Relaxed structures from a DFT study of CHNC adsorbed on Co(0001)

They can include metastable forms and reference structures, such as a clean host or a free molecule. Learned potentials proposed many of the starting structures, and made any amorphous part.

A slab (C2Co64HN, net moment 102 μB), relaxed in rev-vdW-DF2 with the first 32 atoms held:
68
Lattice="9.913 0 0 -4.9565 8.5849 0 0 0 22.5" pbc="T T F"
Co 0 1.431 6
Co 2.478 1.431 6
Co 4.957 1.431 6
Co 7.435 1.431 6
Co -1.239 3.577 6
Co 1.239 3.577 6
Co 3.717 3.577 6
Co 6.196 3.577 6
Co -2.478 5.723 6
Co 0 5.723 6
Co 2.478 5.723 6
Co 4.957 5.723 6
Co -3.717 7.87 6
Co -1.239 7.87 6
Co 1.239 7.87 6
Co 3.717 7.87 6
Co 1.239 0.715 8.001
Co 3.717 0.715 8.001
Co 6.196 0.715 8.001
Co 8.674 0.715 8.001
Co 0 2.862 8.001
Co 2.478 2.862 8.001
Co 4.957 2.862 8.001
Co 7.435 2.862 8.001
Co -1.239 5.008 8.001
Co 1.239 5.008 8.001
Co 3.717 5.008 8.001
Co 6.196 5.008 8.001
Co -2.478 7.154 8.001
Co 0 7.154 8.001
Co 2.478 7.154 8.001
Co 4.957 7.154 8.001
Co 0.009 1.429 10.034
Co 2.495 1.422 10.047
Co 4.959 1.429 10.04
Co 7.439 1.438 10.046
Co -1.239 3.573 10.029
Co 1.241 3.57 10.037
Co 3.717 3.577 10.028
Co -2.472 5.72 10.042
Co 0.005 5.719 10.04
Co 2.482 5.721 10.031
Co 4.968 5.721 10.045
Co -3.709 7.869 10.036
Co -1.23 7.872 10.037
Co 1.234 7.854 10.018
Co 3.72 7.868 10.033
Co 6.208 3.572 10.053
Co 1.256 0.714 11.977
Co 6.248 0.659 11.984
Co 8.684 0.716 11.97
Co -0.014 2.853 11.979
Co 2.451 2.868 11.968
Co 4.92 2.953 12.005
Co -1.222 5.007 11.967
Co 1.243 5.002 11.975
Co 3.694 5.043 11.964
Co 6.204 5.025 12.01
Co 0.006 7.128 11.982
Co -2.468 7.161 11.97
Co 2.487 7.155 11.97
Co 4.966 7.159 11.974
Co 3.71 0.695 12.073
Co 7.465 2.86 12.064
C 5.007 1.386 13.201
C 6.28 3.309 13.515
N 5.329 2.404 13.982
H 6.437 4.137 14.231

A slab (C2Co64HN, net moment 101.9 μB), relaxed in rev-vdW-DF2 with the first 32 atoms held:
68
Lattice="9.913 0 0 -4.9565 8.5849 0 0 0 22.5" pbc="T T F"
Co 0 1.431 6
Co 2.478 1.431 6
Co 4.957 1.431 6
Co 7.435 1.431 6
Co -1.239 3.577 6
Co 1.239 3.577 6
Co 3.717 3.577 6
Co 6.196 3.577 6
Co -2.478 5.723 6
Co 0 5.723 6
Co 2.478 5.723 6
Co 4.957 5.723 6
Co -3.717 7.87 6
Co -1.239 7.87 6
Co 1.239 7.87 6
Co 3.717 7.87 6
Co 1.239 0.715 8.001
Co 3.717 0.715 8.001
Co 6.196 0.715 8.001
Co 8.674 0.715 8.001
Co 0 2.862 8.001
Co 2.478 2.862 8.001
Co 4.957 2.862 8.001
Co 7.435 2.862 8.001
Co -1.239 5.008 8.001
Co 1.239 5.008 8.001
Co 3.717 5.008 8.001
Co 6.196 5.008 8.001
Co -2.478 7.154 8.001
Co 0 7.154 8.001
Co 2.478 7.154 8.001
Co 4.957 7.154 8.001
Co 0.013 1.431 10.021
Co 2.474 1.417 10.007
Co 4.962 1.428 10.029
Co 7.447 1.426 10.03
Co -1.224 3.573 10.046
Co 3.731 3.583 10.036
Co 6.206 3.578 10.027
Co -2.473 5.719 10.049
Co -0.002 5.722 10.03
Co 4.956 5.719 10.033
Co -3.715 7.862 10.041
Co -1.237 7.869 10.031
Co 1.246 7.864 10.026
Co 3.726 7.868 10.037
Co 1.24 3.566 10.064
Co 2.49 5.716 10.053
Co 1.244 0.734 11.963
Co 3.724 0.715 11.969
Co 6.207 0.712 11.965
Co 8.694 0.734 11.972
Co 2.553 2.818 11.99
Co 4.989 2.848 11.974
Co 7.428 2.848 11.961
Co -1.255 5.007 12.007
Co 6.19 5.003 11.976
Co 1.181 5.093 12.017
Co 4.95 7.147 11.978
Co -2.484 7.16 11.977
Co -0.012 7.196 11.961
Co 2.492 7.182 11.973
Co -0.027 2.864 12.062
Co 3.738 4.985 12.091
C 2.491 4.23 13.246
C 0.184 4.073 13.537
N 1.444 4.445 14.006
H -0.608 4.328 14.264

A slab (C2Co64HN, net moment 102.3 μB), relaxed in rev-vdW-DF2 with the first 32 atoms held:
68
Lattice="9.913 0 0 -4.9565 8.5849 0 0 0 22.5" pbc="T T F"
Co 0 1.431 6
Co 2.478 1.431 6
Co 4.957 1.431 6
Co 7.435 1.431 6
Co -1.239 3.577 6
Co 1.239 3.577 6
Co 3.717 3.577 6
Co 6.196 3.577 6
Co -2.478 5.723 6
Co 0 5.723 6
Co 2.478 5.723 6
Co 4.957 5.723 6
Co -3.717 7.87 6
Co -1.239 7.87 6
Co 1.239 7.87 6
Co 3.717 7.87 6
Co 1.239 0.715 8.001
Co 3.717 0.715 8.001
Co 6.196 0.715 8.001
Co 8.674 0.715 8.001
Co 0 2.862 8.001
Co 2.478 2.862 8.001
Co 4.957 2.862 8.001
Co 7.435 2.862 8.001
Co -1.239 5.008 8.001
Co 1.239 5.008 8.001
Co 3.717 5.008 8.001
Co 6.196 5.008 8.001
Co -2.478 7.154 8.001
Co 0 7.154 8.001
Co 2.478 7.154 8.001
Co 4.957 7.154 8.001
Co 0.005 1.429 10.036
Co 2.487 1.43 10.033
Co 4.974 1.417 10.017
Co 7.438 1.431 10.039
Co -1.244 3.568 10.047
Co 1.243 3.575 10.034
Co 3.727 3.585 10.047
Co 6.205 3.574 10.043
Co -2.466 5.722 10.028
Co 0.009 5.717 10.036
Co 2.489 5.718 10.03
Co -3.718 7.866 10.045
Co -1.231 7.867 10.029
Co 1.245 7.864 10.041
Co 3.721 7.866 10.043
Co 4.954 5.718 10.055
Co 1.238 0.719 11.975
Co 3.718 0.716 11.967
Co 6.198 0.689 11.983
Co 8.674 0.72 11.971
Co 4.915 2.804 11.985
Co -0.007 2.859 11.976
Co 2.475 2.863 11.971
Co -1.203 5.011 11.97
Co 1.261 4.999 11.979
Co 6.241 5.101 12.004
Co 0.004 7.148 11.976
Co -2.446 7.19 11.962
Co 2.467 7.153 11.969
Co 4.954 7.169 12.012
Co 7.453 2.842 12.076
Co 3.692 5.003 12.065
C 6.154 3.538 13.201
C 4.872 5.453 13.519
N 5.821 4.548 13.988
H 4.706 6.274 14.24
